Relaxed structures from a DFT study of SiClF adsorbed on Si/Ti-terminated C54-TiSi2(131) (axes a < b < c)

They can include metastable forms and reference structures, such as a clean host or a free molecule. Learned potentials proposed many of the starting structures, and made any amorphous part.

A slab (ClFSi49Ti24), relaxed in rev-vdW-DF2 with the first 36 atoms held:
75
Lattice="11.2998 0 0 -0.3276 9.7828 0 0 0 22.5" pbc="T T F"
Ti 2.534 0.134 6.02
Si -0.004 1.211 6
Si 8.731 2.317 6.04
Ti 6.192 3.394 6.02
Si 3.653 4.472 6
Si 1.088 5.578 6.04
Ti 9.849 6.655 6.02
Si 7.311 7.733 6
Si 4.746 8.839 6.04
Si 6.667 0.95 6.576
Si 4.103 2.057 6.615
Ti 1.564 3.134 6.596
Si 10.325 4.211 6.576
Si 7.76 5.317 6.615
Ti 5.221 6.395 6.596
Si 2.682 7.472 6.576
Si 0.117 8.578 6.615
Ti 8.879 9.656 6.596
Si 4.083 0.167 8.302
Si 1.518 1.274 8.342
Ti 10.279 2.351 8.322
Si 7.74 3.428 8.302
Si 5.175 4.535 8.342
Ti 2.636 5.612 8.322
Si 0.098 6.689 8.302
Si 8.832 7.796 8.342
Ti 6.294 8.873 8.322
Si 8.189 1.013 8.918
Ti 5.651 2.09 8.898
Si 3.112 3.168 8.878
Si 0.547 4.274 8.918
Ti 9.308 5.351 8.898
Si 6.769 6.428 8.878
Si 4.204 7.535 8.918
Ti 1.666 8.612 8.898
Si 10.427 9.69 8.878
Si 0.528 2.368 10.601
Si 9.305 3.468 10.59
Si 4.145 5.657 10.592
Si 7.824 8.915 10.63
Si 5.588 0.275 10.708
Ti 3.045 1.334 10.689
Ti 6.702 4.595 10.699
Si 1.604 6.787 10.688
Ti 10.354 7.849 10.678
Ti 9.732 1.029 11.224
Si 7.228 2.158 11.2
Ti 2.074 4.302 11.206
Si 10.885 5.405 11.177
Ti 5.741 7.565 11.238
Si 3.235 8.675 11.173
Si 4.599 3.273 11.293
Si 8.274 6.518 11.292
Si 0.621 9.775 11.28
Ti 10.821 3.498 12.839
Si 8.437 4.433 12.764
Ti 7.124 0.333 12.911
Si 5.461 5.693 12.9
Ti 3.113 6.814 12.887
Si 0.667 7.787 12.912
Si 4.678 1.346 12.968
Si 1.984 2.458 12.969
Si 9.31 8.972 13.018
Ti 2.54 0.003 13.453
Si -0.033 1.028 13.503
Ti 6.247 3.365 13.547
Si 3.511 4.332 13.539
Si 1.077 5.353 13.512
Ti 9.861 6.466 13.548
Si 7.206 7.721 13.491
Si 4.686 8.693 13.489
Si 8.818 2.069 13.584
Si 7.438 5.64 14.524
F 8.885 5.965 15.466
Cl 6.583 4.198 15.989

A slab (ClFSi49Ti24), relaxed in rev-vdW-DF2 with the first 36 atoms held:
75
Lattice="11.2998 0 0 -0.3276 9.7828 0 0 0 22.5" pbc="T T F"
Ti 2.534 0.134 6.02
Si -0.004 1.211 6
Si 8.731 2.317 6.04
Ti 6.192 3.394 6.02
Si 3.653 4.472 6
Si 1.088 5.578 6.04
Ti 9.849 6.655 6.02
Si 7.311 7.733 6
Si 4.746 8.839 6.04
Si 6.667 0.95 6.576
Si 4.103 2.057 6.615
Ti 1.564 3.134 6.596
Si 10.325 4.211 6.576
Si 7.76 5.317 6.615
Ti 5.221 6.395 6.596
Si 2.682 7.472 6.576
Si 0.117 8.578 6.615
Ti 8.879 9.656 6.596
Si 4.083 0.167 8.302
Si 1.518 1.274 8.342
Ti 10.279 2.351 8.322
Si 7.74 3.428 8.302
Si 5.175 4.535 8.342
Ti 2.636 5.612 8.322
Si 0.098 6.689 8.302
Si 8.832 7.796 8.342
Ti 6.294 8.873 8.322
Si 8.189 1.013 8.918
Ti 5.651 2.09 8.898
Si 3.112 3.168 8.878
Si 0.547 4.274 8.918
Ti 9.308 5.351 8.898
Si 6.769 6.428 8.878
Si 4.204 7.535 8.918
Ti 1.666 8.612 8.898
Si 10.427 9.69 8.878
Si 0.523 2.369 10.596
Si 9.292 3.487 10.62
Si 4.147 5.661 10.588
Si 7.832 8.916 10.622
Si 5.597 0.271 10.699
Ti 3.046 1.329 10.674
Si 1.602 6.782 10.683
Ti 10.371 7.849 10.658
Ti 6.704 4.617 10.764
Ti 9.729 1.039 11.228
Si 7.232 2.159 11.189
Ti 2.087 4.291 11.182
Si 10.886 5.394 11.184
Ti 5.748 7.565 11.22
Si 3.238 8.676 11.172
Si 4.595 3.263 11.277
Si 8.294 6.535 11.327
Si 0.619 9.781 11.277
Ti 7.124 0.321 12.904
Si 1.971 2.444 12.945
Ti 10.829 3.485 12.853
Si 8.477 4.428 12.907
Si 5.423 5.705 12.936
Ti 3.103 6.809 12.877
Si 0.682 7.794 12.86
Si 4.672 1.303 12.954
Si 9.309 8.977 12.993
Ti 6.217 3.328 13.418
Si 11.259 1.016 13.515
Si 3.516 4.307 13.53
Si 1.113 5.309 13.484
Si 7.218 7.712 13.491
Si 4.701 8.661 13.499
Ti 2.209 9.773 13.457
Si 8.795 2.072 13.61
Ti 9.874 6.493 13.637
Si 7.236 5.612 14.567
Cl 10.058 6.704 15.866
F 7.104 5.517 16.174

A slab (ClFSi49Ti24), relaxed in rev-vdW-DF2 with the first 36 atoms held:
75
Lattice="11.2998 0 0 -0.3276 9.7828 0 0 0 22.5" pbc="T T F"
Ti 2.534 0.134 6.02
Si -0.004 1.211 6
Si 8.731 2.317 6.04
Ti 6.192 3.394 6.02
Si 3.653 4.472 6
Si 1.088 5.578 6.04
Ti 9.849 6.655 6.02
Si 7.311 7.733 6
Si 4.746 8.839 6.04
Si 6.667 0.95 6.576
Si 4.103 2.057 6.615
Ti 1.564 3.134 6.596
Si 10.325 4.211 6.576
Si 7.76 5.317 6.615
Ti 5.221 6.395 6.596
Si 2.682 7.472 6.576
Si 0.117 8.578 6.615
Ti 8.879 9.656 6.596
Si 4.083 0.167 8.302
Si 1.518 1.274 8.342
Ti 10.279 2.351 8.322
Si 7.74 3.428 8.302
Si 5.175 4.535 8.342
Ti 2.636 5.612 8.322
Si 0.098 6.689 8.302
Si 8.832 7.796 8.342
Ti 6.294 8.873 8.322
Si 8.189 1.013 8.918
Ti 5.651 2.09 8.898
Si 3.112 3.168 8.878
Si 0.547 4.274 8.918
Ti 9.308 5.351 8.898
Si 6.769 6.428 8.878
Si 4.204 7.535 8.918
Ti 1.666 8.612 8.898
Si 10.427 9.69 8.878
Si 0.517 2.394 10.622
Si 4.18 5.63 10.596
Si 1.649 6.747 10.62
Si 7.804 8.922 10.589
Si 5.588 0.26 10.683
Ti 3.057 1.327 10.658
Si 9.254 3.532 10.699
Ti 6.703 4.59 10.674
Ti 10.362 7.878 10.764
Ti 9.733 1.043 11.22
Si 7.223 2.154 11.172
Ti 2.087 4.3 11.228
Si 10.889 5.42 11.189
Ti 5.745 7.552 11.182
Si 3.244 8.655 11.184
Si 0.979 0.013 11.327
Si 4.604 3.259 11.277
Si 8.253 6.524 11.277
Ti 7.087 0.287 12.878
Si 4.666 1.272 12.86
Ti 10.781 3.582 12.904
Si 5.628 5.705 12.945
Ti 3.186 6.745 12.852
Si 0.835 7.689 12.907
Si 9.08 8.967 12.937
Si 1.994 2.455 12.993
Si 8.329 4.564 12.954
Ti 9.875 6.589 13.418
Si 11.204 1.189 13.491
Si 8.686 2.138 13.499
Ti 6.194 3.251 13.457
Si 3.617 4.277 13.515
Si 7.173 7.568 13.529
Si 4.771 8.569 13.485
Si 1.152 5.333 13.61
Ti 2.231 9.754 13.637
Si 10.894 8.872 14.568
Cl 2.74 0.179 15.866
F 10.764 8.779 16.175
